Relaxed structures from a DFT study of these cases:
- N on Si's site with added H near the interface of Al2O3 on Si(001)
- N on Si's site near the interface of Al2O3 on Si(001)

They can include metastable forms and reference structures, such as a clean host or a free molecule. Learned potentials proposed many of the starting structures, and made any amorphous part.

A periodic cell (Al54H4NO93Si103, charge -1), relaxed in HSE06:
255
Lattice="10.8885 0 0 0 10.8885 0 0.0498 0.3116 31.9149" pbc="T T T"
O 1.444 4.256 0.096
O 4.04 7.119 0.136
Si 0.234 5.312 0.549
Si 5.114 5.947 0.54
Si 6.021 10.448 0.519
Si 8.386 2.603 0.561
Si 10.715 0.483 0.694
Si 2.565 3.213 0.734
Si 3.042 8.273 0.739
Si 7.756 8.798 0.688
Si 1.389 6.982 1.835
Si 6.89 1.363 1.861
Si 9.567 4.193 1.902
Si 6.812 7.002 1.862
Si 9.517 9.745 1.916
Si 1.441 1.58 1.996
Si 4.126 4.369 2
Si 4.319 9.704 2.015
Si 5.546 2.874 3.171
Si 8.219 5.629 3.188
Si 0.058 8.357 3.199
Si 2.865 0.19 3.26
Si 2.733 5.694 3.335
Si 8.239 0.186 3.382
Si 0.024 2.898 3.35
Si 5.559 8.305 3.395
Si 4.187 1.575 4.617
Si 6.882 4.253 4.572
Si 9.579 7.002 4.581
Si 1.446 9.712 4.58
Si 9.599 1.552 4.728
Si 1.407 4.286 4.668
Si 4.13 6.996 4.705
Si 6.908 9.683 4.724
Si 0.12 0.176 6
Si 5.526 0.203 6.011
Si 2.808 2.917 5.984
Si 8.229 2.951 6.021
Si 5.525 5.599 5.978
Si 0.051 5.666 5.991
Si 8.275 8.33 6.036
Si 2.777 8.383 6.013
Si 1.481 1.544 7.372
Si 6.887 1.566 7.377
Si 4.167 4.263 7.351
Si 9.597 4.323 7.381
Si 1.425 7.011 7.369
Si 6.881 6.966 7.361
Si 4.153 9.729 7.369
Si 9.644 9.718 7.359
Si 8.276 0.194 8.708
Si 0.092 2.927 8.69
Si 5.525 2.93 8.727
Si 2.816 5.637 8.699
Si 5.512 8.339 8.707
Si 0.095 8.386 8.737
Si 2.844 0.197 8.766
Si 8.254 5.68 8.772
Si 6.905 9.696 10.042
Si 4.239 1.546 10.123
Si 9.629 1.575 10.071
Si 1.457 4.28 10.055
Si 6.879 4.293 10.088
Si 4.164 6.975 10.1
Si 9.602 7.102 10.128
Si 1.457 9.721 10.109
Si 0.091 0.211 11.447
Si 2.82 2.897 11.407
Si 8.232 2.918 11.421
Si 0.093 5.688 11.373
Si 5.67 0.191 11.464
Si 5.574 5.661 11.482
Si 2.802 8.339 11.454
Si 8.236 8.465 11.541
Si 4.253 4.17 12.741
Si 9.58 4.359 12.679
Si 4.252 9.701 12.709
Si 1.45 1.574 12.798
Si 1.366 7.019 12.812
Si 7.189 1.391 12.906
Si 6.916 7.037 12.902
Si 9.449 10.044 12.908
N 8.596 0.559 13.673
Si 10.817 2.949 14.016
Si 2.819 5.518 14.019
Si 2.87 11.001 14.043
Si 5.576 2.739 14.182
Si 8.293 5.596 14.22
Si 5.539 8.447 14.202
Si 10.771 8.413 14.177
Si 9.329 1.429 15.116
Si 1.393 4.195 15.335
Si 4.149 6.955 15.275
Si 1.46 9.667 15.353
Si 6.859 4.177 15.52
Si 4.109 1.431 15.568
Si 9.542 7.002 15.697
Si 6.766 9.709 15.785
Si 0.333 0.588 16.235
Si 2.084 2.254 16.478
Si 5.674 5.838 16.64
Si 2.659 8.113 16.619
Si 0.47 5.818 16.726
Si 7.901 2.574 16.93
Si 5.549 0.296 17.101
O 1.539 7.006 17.143
Si 7.846 8.079 17.066
O 6.829 6.786 17.37
O 6.887 1.34 17.538
H 10.824 0.384 17.662
H 4.854 5.223 17.702
O 3.522 8.696 17.837
O 2.08 2.293 18.151
O 0.391 5.034 18.175
O 8.367 3.211 18.341
O 8.442 8.676 18.447
O 5.165 0.348 18.78
Al 1.563 0.832 19.249
Al 0.996 3.596 19.196
O 1.368 10.025 19.247
Al 6.964 0.849 19.395
Al 3.705 8.21 19.467
O 8.733 0.557 19.607
O 2.438 4.616 19.582
O 5.401 7.572 19.628
O 0.305 2.022 19.679
Al 1.113 6.016 19.714
O 5.328 4.695 19.79
O 7.902 5.526 19.83
Al 8.599 9.595 19.94
Al 7.72 3.691 20.009
Al 6.236 6.096 20.017
O 2.2 7.441 19.999
O 10.649 7.175 20.074
O 6.589 2.304 20.272
Al 0.802 8.753 20.33
O 6.88 10.14 20.381
Al 4.392 11.048 20.404
O 2.847 1.012 20.478
O 0.222 4.649 20.543
Al 9.802 1.536 20.614
Al 3.848 4.396 20.556
Al 9.086 6.582 20.674
O 4.24 9.355 20.714
O 10.116 9.579 20.828
Al 5.992 8.67 20.974
O 9.055 3.085 21.125
O 8.043 8.045 21.09
O 4.104 3.004 21.609
O 6.098 6.555 21.78
O 5.195 0.72 21.892
O 10.592 0.888 22.036
Al 2.793 1.865 22.03
Al 5.842 2.488 22.014
O 3.38 5.459 22.003
O 6.906 4.021 22.074
Al 10.411 4.404 22.12
O 1.35 9.17 22.099
O 9.061 5.654 22.213
O 1.511 3.077 22.38
Al 10.623 9.997 22.515
Al 4.64 6.423 22.736
O 6.181 9.094 22.74
O 7.343 1.631 22.873
Al 8.29 3.093 22.942
Al 8.196 8.399 22.876
Al 6.639 10.894 22.859
Al 2.154 4.606 22.972
O 0.697 5.562 23.042
Al 7.204 5.537 23.084
O 9.979 8.269 23.192
O 8.318 10.172 23.247
O 2.154 0.85 23.307
O 3.965 7.919 23.257
O 10.042 3.133 23.407
Al 2.41 8.724 23.384
Al 0.412 1.783 23.481
Al 10.895 6.954 23.932
O 5.275 2.708 23.96
O 5.466 5.55 23.99
O 7.641 7.113 23.953
O 10.727 10.787 24.24
O 7.952 4.323 24.309
Al 4.969 9.141 24.26
O 2.97 4.125 24.444
O 5.702 10.799 24.466
O 1.458 7.796 24.559
Al 4.743 4.178 24.696
O 3.171 9.706 24.715
Al 9.109 10.447 24.822
Al 2.125 0.409 25.059
Al 5.068 1.396 25.068
O 1.033 2.031 25.272
O 10.265 6.123 25.353
Al 8.87 5.045 25.583
Al 7.389 7.658 25.632
O 5.705 8.279 25.648
O 3.434 1.532 25.66
O 8.547 9.014 25.699
Al 2.329 3.103 25.834
O 8.524 0.565 26.181
Al 2.007 8.427 26.168
O 7.735 6.091 26.444
O 1.435 10.207 26.435
O 4.514 4.327 26.477
O 5.862 1.98 26.56
O 1.858 4.86 26.627
O 9.868 4.209 26.809
O 3.472 7.423 26.753
Al 0.279 5.737 26.913
Al 3.427 5.689 27.054
Al 7.346 1.349 27.181
O 0.802 7.511 27.166
Al 8.225 9.744 27.349
Al 5.199 8.107 27.424
O 2.778 2.85 27.699
Al 4.747 2.856 27.683
O 7.244 8.281 27.68
Al 0.416 10.853 27.745
O 9.937 9.721 27.938
Al 9.668 2.971 27.994
O 7.959 2.634 28.172
Al 7.625 6.586 28.165
O 7.059 10.875 28.231
O 10.62 1.517 28.329
O 5.66 6.529 28.255
O 4.702 9.412 28.402
O 9.437 6.899 28.544
Al 10.649 8.136 28.465
O 0.505 5.236 28.678
O 4.449 1.348 28.801
Al 1.91 4.199 28.751
O 3.338 5.258 28.827
Al 2.72 1.546 28.948
O 1.805 10.954 28.936
O 5.622 3.771 28.963
Al 5.468 10.742 29.145
O 7.973 5.223 29.287
Al 5.012 5.393 29.419
Al 7.307 3.633 29.535
Al 9.823 5.416 29.623
O 9.901 3.512 29.675
O 1.657 2.728 29.84
O 0.567 8.621 29.857
Al 10.878 2.095 30.168
Al 1.407 9.962 30.382
O 5.731 10.915 30.862
O 0.422 0.468 31.046
O 5.518 5.587 31.037
O 7.557 3.183 31.166
O 10.306 6.01 31.176
H 8.238 8.738 31.223
O 2.608 9.619 31.519
H 3.395 2.891 31.551
O 9.811 2.022 31.896

A periodic cell (Al54H4NO93Si103, net moment 1 μB), relaxed in HSE06:
255
Lattice="10.8885 0 0 0 10.8885 0 0.0498 0.3116 31.9149" pbc="T T T"
O 1.441 4.219 0.094
O 4.034 7.081 0.138
Si 5.112 5.912 0.54
Si 6.017 10.412 0.514
Si 8.379 2.571 0.56
Si 0.234 5.278 0.551
Si 10.709 0.449 0.685
Si 2.561 3.17 0.728
Si 3.037 8.236 0.739
Si 7.75 8.753 0.672
Si 1.391 6.938 1.838
Si 6.888 1.319 1.861
Si 9.568 4.151 1.902
Si 6.812 6.96 1.858
Si 9.518 9.691 1.895
Si 1.437 1.537 1.992
Si 4.125 4.323 1.992
Si 4.319 9.662 2.015
Si 5.537 2.826 3.169
Si 8.214 5.581 3.185
Si 0.053 8.306 3.194
Si 2.859 0.143 3.255
Si 0.019 2.846 3.348
Si 2.732 5.64 3.331
Si 8.239 0.12 3.367
Si 5.558 8.257 3.389
Si 4.18 1.524 4.617
Si 6.878 4.202 4.568
Si 9.579 6.944 4.58
Si 1.444 9.658 4.574
Si 9.597 1.481 4.711
Si 1.409 4.228 4.664
Si 4.133 6.941 4.695
Si 6.912 9.62 4.722
Si 0.115 0.113 5.997
Si 5.529 0.148 5.996
Si 2.799 2.859 5.992
Si 8.218 2.869 5.995
Si 5.522 5.548 5.978
Si 0.046 5.598 5.985
Si 2.782 8.326 5.998
Si 8.273 8.26 6.041
Si 4.166 4.207 7.349
Si 9.595 4.213 7.348
Si 1.432 6.948 7.344
Si 4.167 9.669 7.35
Si 1.469 1.477 7.379
Si 6.877 1.508 7.377
Si 6.887 6.889 7.38
Si 9.635 9.657 7.357
Si 2.861 0.133 8.746
Si 8.267 0.138 8.708
Si 0.064 2.841 8.707
Si 5.512 2.869 8.734
Si 8.241 5.516 8.747
Si 2.812 5.579 8.688
Si 0.095 8.31 8.707
Si 5.531 8.303 8.708
Si 1.449 4.206 10.034
Si 9.617 6.933 10.02
Si 4.225 1.495 10.13
Si 9.592 1.495 10.116
Si 6.883 4.158 10.148
Si 4.185 6.92 10.064
Si 1.472 9.65 10.06
Si 6.907 9.674 10.073
Si 0.115 0.127 11.412
Si 2.784 2.838 11.412
Si 0.09 5.591 11.359
Si 2.815 8.275 11.407
Si 8.256 8.268 11.383
Si 5.66 0.188 11.515
Si 5.574 5.606 11.462
Si 8.195 2.764 11.571
Si 4.194 4.179 12.711
Si 9.551 4.306 12.691
Si 9.692 9.556 12.671
Si 4.204 9.69 12.664
Si 1.406 1.512 12.807
Si 1.445 6.902 12.75
Si 6.937 6.995 12.85
Si 6.947 1.415 13.204
Si 10.735 2.859 14.025
Si 2.849 5.515 14.022
Si 0.068 8.251 14.109
Si 5.639 8.545 14.082
Si 2.864 10.993 14.05
Si 8.3 5.603 14.218
Si 5.442 2.916 14.26
N 7.797 0.585 14.594
Si 4.182 7.07 15.22
Si 1.343 4.178 15.315
Si 1.423 9.691 15.344
Si 9.182 1.521 15.373
Si 6.971 10.082 15.503
Si 4.01 1.51 15.575
Si 6.831 4.316 15.588
Si 9.637 7.007 15.633
Si 0.235 0.554 16.302
Si 1.979 2.252 16.502
Si 5.777 6.146 16.615
Si 2.669 8.168 16.591
Si 0.506 5.828 16.725
Si 8.107 8.393 16.855
Si 7.928 2.778 17.037
O 6.853 7.336 17.005
Si 5.567 0.512 17.073
O 1.614 6.993 17.094
O 6.894 1.496 17.538
H 10.848 0.274 17.74
O 3.566 8.732 17.794
H 5.143 5.671 17.857
O 2.058 2.322 18.16
O 0.41 5.074 18.178
O 8.578 8.934 18.294
O 8.347 3.359 18.464
O 5.177 0.388 18.712
Al 0.991 3.636 19.223
O 1.419 10.054 19.248
Al 1.566 0.866 19.275
Al 6.989 0.915 19.399
Al 3.719 8.253 19.438
O 8.749 0.648 19.611
O 2.438 4.643 19.6
O 5.425 7.611 19.598
O 0.311 2.06 19.704
Al 1.119 6.055 19.731
O 5.324 4.714 19.816
O 7.871 5.616 19.832
Al 8.636 9.679 19.898
O 2.215 7.48 19.971
Al 7.661 3.777 20.126
Al 6.204 6.133 20.06
O 10.654 7.222 20.067
O 6.568 2.336 20.295
Al 0.82 8.795 20.332
O 6.893 10.177 20.282
Al 4.413 0.212 20.385
O 2.869 1.062 20.476
O 0.208 4.697 20.545
Al 9.804 1.605 20.645
Al 3.84 4.421 20.584
Al 9.088 6.631 20.678
O 4.267 9.405 20.666
O 10.138 9.642 20.806
Al 6.019 8.729 20.936
O 8.053 8.114 21.046
O 9.058 3.143 21.17
O 4.102 3.032 21.634
O 6.09 6.606 21.794
O 5.223 0.739 21.88
Al 2.776 1.907 22.038
Al 5.835 2.511 22.041
O 6.913 4.064 22.049
O 3.375 5.499 22.012
O 10.585 0.931 22.053
Al 10.408 4.44 22.131
O 1.354 9.207 22.095
O 9.054 5.699 22.21
O 1.499 3.124 22.369
Al 10.622 10.034 22.515
O 6.203 9.142 22.706
Al 4.633 6.463 22.751
O 7.348 1.674 22.887
Al 8.184 8.446 22.86
Al 6.65 10.935 22.885
Al 8.301 3.128 22.97
Al 2.146 4.644 22.984
O 0.693 5.605 23.04
Al 7.203 5.581 23.091
O 3.968 7.968 23.246
O 9.974 8.301 23.168
O 8.33 10.215 23.247
O 2.147 0.891 23.312
O 10.049 3.174 23.44
Al 2.408 8.766 23.391
Al 0.407 1.81 23.508
Al 10.886 6.993 23.937
O 7.636 7.158 23.944
O 5.284 2.735 23.962
O 5.465 5.572 23.987
O 10.733 10.812 24.244
O 7.943 4.36 24.302
Al 4.967 9.177 24.26
O 2.97 4.141 24.439
O 5.709 10.829 24.468
O 1.452 7.837 24.559
Al 4.738 4.202 24.701
O 3.182 9.754 24.702
Al 9.118 10.472 24.831
Al 2.131 0.437 25.068
Al 5.072 1.423 25.078
O 1.036 2.053 25.285
O 10.261 6.143 25.351
Al 8.87 5.061 25.586
Al 7.39 7.683 25.636
O 5.702 8.302 25.637
O 3.438 1.562 25.664
O 8.552 9.037 25.695
Al 2.329 3.133 25.847
O 8.529 0.587 26.184
Al 1.995 8.436 26.183
O 7.729 6.106 26.435
O 1.44 10.219 26.436
O 4.502 4.339 26.478
O 5.867 1.999 26.564
O 1.854 4.878 26.611
O 3.467 7.434 26.748
O 9.864 4.22 26.809
Al 0.275 5.741 26.916
Al 3.414 5.702 27.062
Al 7.348 1.362 27.189
O 0.795 7.515 27.169
Al 5.194 8.116 27.416
Al 8.227 9.755 27.352
O 2.772 2.866 27.712
Al 4.742 2.864 27.687
O 7.245 8.288 27.665
Al 0.419 10.857 27.752
O 9.938 9.726 27.94
Al 9.671 2.979 27.999
O 7.962 2.642 28.179
Al 7.622 6.59 28.162
O 7.057 10.881 28.229
O 10.623 1.522 28.331
O 5.657 6.54 28.253
O 4.697 9.421 28.393
O 9.434 6.898 28.543
Al 10.642 8.138 28.468
O 0.505 5.233 28.679
O 4.448 1.353 28.799
Al 1.909 4.201 28.784
O 3.332 5.27 28.833
O 1.811 10.951 28.938
Al 2.719 1.549 28.953
O 5.619 3.778 28.959
Al 5.465 10.745 29.141
O 7.969 5.225 29.287
Al 5.012 5.399 29.415
Al 7.302 3.637 29.542
Al 9.82 5.415 29.627
O 9.903 3.512 29.683
O 1.655 2.721 29.853
O 0.569 8.613 29.856
Al 10.873 2.087 30.172
Al 1.415 9.95 30.381
O 5.723 10.897 30.861
O 0.425 0.453 31.04
O 5.525 5.566 31.033
O 7.551 3.169 31.169
O 10.308 5.995 31.184
H 8.222 8.686 31.206
H 3.394 2.844 31.55
O 2.602 9.59 31.528
O 9.801 1.99 31.893

A periodic cell (Al54H4O93Si104), relaxed in r2SCAN:
255
Lattice="10.8885 0 0 0 10.8885 0 0.0498 0.3116 31.9149" pbc="T T T"
O 4.093 7.105 0.086
Si 8.404 2.58 0.54
Si 0.283 5.297 0.507
Si 5.156 5.925 0.516
Si 6.048 10.437 0.481
Si 7.787 8.772 0.612
Si 10.74 0.432 0.667
Si 2.616 3.201 0.657
Si 3.09 8.263 0.685
Si 6.916 1.338 1.833
Si 1.438 6.965 1.782
Si 6.867 6.975 1.812
Si 1.491 1.552 1.92
Si 9.625 4.157 1.863
Si 9.549 9.691 1.863
Si 4.16 4.342 1.958
Si 4.361 9.679 1.983
Si 5.576 2.849 3.135
Si 8.272 5.596 3.143
Si 2.903 0.168 3.214
Si 0.1 8.318 3.154
Si 8.277 0.144 3.322
Si 0.08 2.849 3.304
Si 2.772 5.667 3.286
Si 5.609 8.272 3.35
Si 6.927 4.22 4.527
Si 9.633 6.959 4.544
Si 1.487 9.678 4.532
Si 4.227 1.545 4.582
Si 1.462 4.246 4.615
Si 9.641 1.491 4.669
Si 4.179 6.958 4.653
Si 6.963 9.651 4.674
Si 0.105 5.609 5.942
Si 5.569 5.566 5.937
Si 0.146 0.117 5.96
Si 5.584 0.169 5.957
Si 2.856 2.89 5.953
Si 8.275 2.894 5.957
Si 2.827 8.343 5.959
Si 8.33 8.302 5.988
Si 1.495 1.509 7.301
Si 6.94 1.525 7.338
Si 4.223 4.233 7.331
Si 9.648 4.248 7.313
Si 1.489 6.949 7.311
Si 6.934 6.944 7.3
Si 4.219 9.689 7.3
Si 9.7 9.646 7.356
Si 2.877 0.162 8.641
Si 8.323 0.148 8.679
Si 0.126 2.872 8.665
Si 5.593 2.902 8.7
Si 2.864 5.603 8.688
Si 8.314 5.628 8.662
Si 0.16 8.27 8.714
Si 5.564 8.302 8.665
Si 4.208 1.526 10.009
Si 1.485 4.238 10.034
Si 6.97 4.31 10.031
Si 1.574 9.643 9.99
Si 6.949 9.652 10.012
Si 9.674 1.512 10.061
Si 4.234 6.944 10.084
Si 9.672 6.92 10.089
Si 5.588 0.166 11.319
Si 0.214 10.973 11.314
Si 2.851 2.877 11.373
Si 8.303 2.946 11.382
Si 2.884 8.32 11.44
Si 8.301 8.303 11.411
Si 0.133 5.534 11.473
Si 5.646 5.63 11.467
Si 6.894 1.573 12.65
Si 1.522 1.461 12.696
Si 4.258 4.193 12.724
Si 4.316 9.709 12.739
Si 9.699 9.681 12.686
Si 1.471 6.962 12.786
Si 9.685 4.149 12.902
Si 7.024 6.981 12.901
Si 8.781 0.718 13.671
Si 2.962 5.618 14.015
Si 2.878 11 14.049
Si 10.658 2.225 14.063
Si 5.546 2.806 14.156
Si 0.029 8.301 14.151
Si 5.735 8.538 14.196
Si 8.357 5.529 14.275
Si 1.57 4.285 15.338
Si 4.24 7.116 15.298
Si 1.372 9.804 15.363
Si 6.883 4.143 15.549
Si 4.128 1.445 15.566
Si 9.6 6.982 15.692
Si 8.485 0.511 15.934
Si 10.795 0.676 15.991
Si 6.783 9.694 16.096
Si 5.677 5.838 16.648
Si 2.65 8.262 16.625
Si 2.741 2.922 16.694
Si 0.555 5.873 16.704
Si 7.744 2.527 17.12
O 1.579 7.105 17.128
Si 7.936 7.971 17.171
Si 5.363 0.346 17.298
H 0.303 1.254 17.294
O 6.882 6.705 17.422
H 4.816 5.253 17.696
O 6.531 1.505 17.775
O 3.539 8.835 17.838
O 2.134 2.375 18.126
O 0.411 5.11 18.152
O 8.253 3.218 18.481
O 8.52 8.577 18.539
O 4.937 0.269 18.909
Al 1.553 0.889 19.199
Al 0.898 3.677 19.22
O 1.287 10.091 19.151
Al 3.713 8.245 19.455
O 8.651 0.572 19.631
Al 6.865 0.845 19.551
O 0.259 2.059 19.604
O 2.37 4.642 19.645
O 5.408 7.63 19.553
Al 1.079 6.081 19.737
O 5.298 4.723 19.806
O 7.875 5.554 19.887
O 2.185 7.501 19.944
Al 6.212 6.14 19.975
Al 8.566 9.585 19.989
O 10.64 7.244 20.113
Al 7.626 3.724 20.163
Al 0.779 8.826 20.303
O 6.503 2.306 20.392
O 6.822 10.093 20.373
O 2.73 1.018 20.541
O 0.068 4.735 20.494
Al 9.777 1.549 20.603
Al 3.815 4.428 20.585
Al 4.25 11.006 20.565
Al 9.101 6.569 20.722
O 4.181 9.294 20.818
O 10.106 9.651 20.825
Al 5.962 8.621 21.041
O 8.06 8.061 21.142
O 9.034 3.076 21.187
O 4.032 3.022 21.635
O 6.034 6.668 21.738
O 5.161 0.704 21.964
O 10.588 0.938 22.035
Al 2.622 1.989 22.023
O 3.367 5.521 21.998
Al 5.768 2.499 22.102
O 6.882 4.058 22.073
Al 10.455 4.37 22.149
O 1.35 9.245 22.083
O 1.392 3.26 22.26
O 9.053 5.642 22.268
Al 10.603 10.039 22.514
Al 4.623 6.467 22.752
O 6.161 9.122 22.791
O 7.308 1.658 22.936
Al 8.188 8.428 22.914
Al 6.618 10.916 22.93
Al 8.277 3.105 22.985
Al 2.137 4.693 22.978
O 0.684 5.641 23.031
Al 7.214 5.555 23.112
O 9.974 8.321 23.207
O 8.307 10.208 23.246
O 3.936 7.926 23.329
O 2.064 1.018 23.357
Al 2.401 8.776 23.382
O 10.019 3.139 23.492
Al 0.293 1.736 23.605
O 5.246 2.732 23.968
O 5.461 5.556 23.967
Al 10.873 6.998 23.954
O 7.622 7.132 23.973
O 10.672 10.851 24.247
O 7.906 4.327 24.337
Al 4.948 9.18 24.291
O 2.943 4.098 24.402
O 5.729 10.825 24.547
O 1.434 7.868 24.57
O 3.188 9.841 24.62
Al 4.706 4.207 24.701
Al 9.062 10.487 24.839
Al 2.149 0.466 25.09
Al 5.059 1.428 25.1
O 0.987 2.04 25.375
O 10.226 6.147 25.354
Al 8.841 5.055 25.6
O 3.429 1.594 25.715
Al 7.359 7.672 25.661
O 5.671 8.286 25.668
O 8.506 9.049 25.703
Al 2.272 3.17 25.867
O 8.533 0.62 26.19
Al 1.942 8.416 26.212
O 1.426 10.206 26.41
O 4.454 4.356 26.477
O 1.824 4.932 26.513
O 7.7 6.097 26.459
O 5.86 2.041 26.565
O 9.849 4.224 26.821
O 3.426 7.45 26.771
Al 0.255 5.728 26.911
Al 3.353 5.71 27.069
Al 7.333 1.382 27.182
O 0.75 7.507 27.182
Al 5.155 8.116 27.434
Al 8.203 9.754 27.372
O 2.707 2.916 27.75
Al 4.701 2.876 27.675
O 7.231 8.29 27.697
Al 0.396 10.864 27.719
O 9.922 9.723 27.95
Al 9.66 2.974 28.002
O 7.948 2.648 28.191
Al 7.598 6.59 28.185
O 7.027 10.892 28.211
O 10.6 1.512 28.339
O 5.629 6.545 28.263
O 4.658 9.429 28.401
Al 10.617 8.133 28.493
O 9.414 6.891 28.556
O 0.508 5.222 28.678
O 4.413 1.359 28.768
Al 2.685 1.543 28.94
Al 1.891 4.195 28.933
O 3.295 5.287 28.856
O 1.793 10.935 28.9
O 5.582 3.779 28.953
Al 5.438 10.762 29.124
O 7.949 5.218 29.298
Al 4.985 5.402 29.416
Al 7.262 3.637 29.54
Al 9.803 5.405 29.624
O 9.909 3.512 29.686
O 1.637 2.675 29.914
O 0.577 8.575 29.875
Al 10.84 2.058 30.178
Al 1.426 9.932 30.352
O 5.727 10.94 30.834
O 0.416 0.412 31.015
O 5.555 5.547 31.018
H 8.256 8.714 31.14
O 7.556 3.161 31.157
O 10.316 6.011 31.164
H 3.484 2.907 31.483
O 2.666 9.614 31.462
O 9.817 1.975 31.871
O 1.559 4.576 31.908
